Relaxed crystal structures

K2MnF6 (P63mc), relaxed in r2SCAN+U:
{"group": "P6_3mc", "cell": {"a": 5.679, "c": 9.235}, "sites": [["K", "2a", 0, 0, 0], ["K", "2b", "1/3", "2/3", 0.227], ["Mn", "2b", "1/3", "2/3", 0.8442], ["F", "6c", 0.1794, 0.8206, 0.7361], ["F", "6c", 0.4825, 0.5175, 0.9592]]}

Li2Mn3F12 (P312), relaxed in r2SCAN+U:
{"group": "P312", "cell": {"a": 4.845, "c": 8.972}, "sites": [["Mn", "1c", "1/3", "2/3", 0], ["Mn", "2g", 0, 0, 0.2604], ["Li", "1d", "1/3", "2/3", 0.5], ["Li", "1f", "2/3", "1/3", 0.5], ["F", "6l", 0.2964, 0.3095, 0.139], ["F", "6l", 0.3118, 0.0028, 0.3751]]}

LiMn2F6 (Cmmm), relaxed in r2SCAN+U:
{"group": "Cmmm", "cell": {"a": 6.527, "b": 6.664, "c": 9.57}, "sites": [["Mn", "2a", 0, 0, 0], ["Mn", "4k", 0, 0, 0.3239], ["Mn", "2c", 0.5, 0, 0.5], ["Li", "4l", 0, 0.5, 0.1568], ["F", "4g", 0.2803, 0, 0], ["F", "8n", 0, 0.1985, 0.1593], ["F", "8o", 0.3001, 0, 0.3365], ["F", "4j", 0, 0.1939, 0.5]]}

Li3MnF6 (C2/m), relaxed in r2SCAN+U:
{"group": "C2/m", "cell": {"a": 5.047, "b": 8.705, "c": 9.087, "beta": 102.37}, "sites": [["Mn", "2a", 0, 0, 0], ["Mn", "2d", 0, 0.5, 0.5], ["Li", "4h", 0, 0.162, 0.5], ["Li", "8j", 0.0869, 0.3275, 0.2277], ["F", "4i", 0.3401, 0, 0.1197], ["F", "8j", 0.8906, 0.1491, 0.1143], ["F", "4i", 0.7887, 0, 0.3728], ["F", "8j", 0.3082, 0.1848, 0.3688]]}

Li2Mn3F12 (Cmm2), relaxed in r2SCAN+U:
{"group": "Cmm2", "cell": {"a": 6.622, "b": 6.523, "c": 9.007}, "sites": [["Mn", "2a", 0, 0, 0], ["Mn", "2a", 0, 0, 0.3379], ["Mn", "2b", 0, 0.5, 0.5224], ["Li", "2a", 0, 0, 0.6865], ["Li", "2b", 0, 0.5, 0.8769], ["F", "4d", 0.2695, 0, 1.0005], ["F", "4e", 0, 0.1871, 0.153], ["F", "4d", 0.3064, 0, 0.3763], ["F", "4e", 0, 0.2157, 0.5151], ["F", "4d", 0.311, 0, 0.6656], ["F", "4e", 0, 0.1912, 0.8528]]}

Na2Mn3F12 (Cmm2), relaxed in r2SCAN+U:
{"group": "Cmm2", "cell": {"a": 6.871, "b": 6.849, "c": 9.406}, "sites": [["Mn", "2a", 0, 0, 0], ["Mn", "2a", 0, 0, 0.3213], ["Mn", "2b", 0, 0.5, 0.4822], ["Na", "2a", 0, 0, 0.6635], ["Na", "2b", 0, 0.5, 0.8531], ["F", "4d", 0.2583, 0, 1.0022], ["F", "4e", 0, 0.1793, 0.1469], ["F", "4d", 0.3037, 0, 0.3501], ["F", "4e", 0, 0.226, 0.4742], ["F", "4d", 0.3208, 0, 0.6232], ["F", "4e", 0, 0.1813, 0.8592]]}

Li4Mn3F12 (R-3), relaxed in r2SCAN+U:
{"group": "R-3", "cell": {"a": 5.135, "c": 26.122}, "sites": [["Mn", "3a", 0, 0, 0], ["Mn", "6c", 0, 0, 0.1492], ["Li", "6c", 0, 0, 0.261], ["Li", "6c", 0, 0, 0.4199], ["F", "18f", 0.2879, -0.0061, 0.0398], ["F", "18f", 0.3864, 0.3661, 0.1227]]}

Li2Mn3F12 (P-1), relaxed in r2SCAN+U:
{"group": "P-1", "cell": {"a": 5.409, "b": 5.047, "c": 7.426, "alpha": 90.29, "beta": 87.14, "gamma": 90.35}, "sites": [["Mn", "1a", 0, 0, 0], ["Mn", "1e", 0.5, 0.5, 0], ["Mn", "1b", 0, 0, 0.5], ["Li", "2i", 0.7854, 0.5094, 0.636], ["F", "2i", 0.2879, 0.8165, 0.945], ["F", "2i", 0.1856, 0.2991, 0.0678], ["F", "2i", 0.0071, 0.852, 0.2716], ["F", "2i", 0.8655, 0.3046, 0.4233], ["F", "2i", 0.7059, 0.849, 0.5539], ["F", "2i", 0.5059, 0.3953, 0.7701]]}
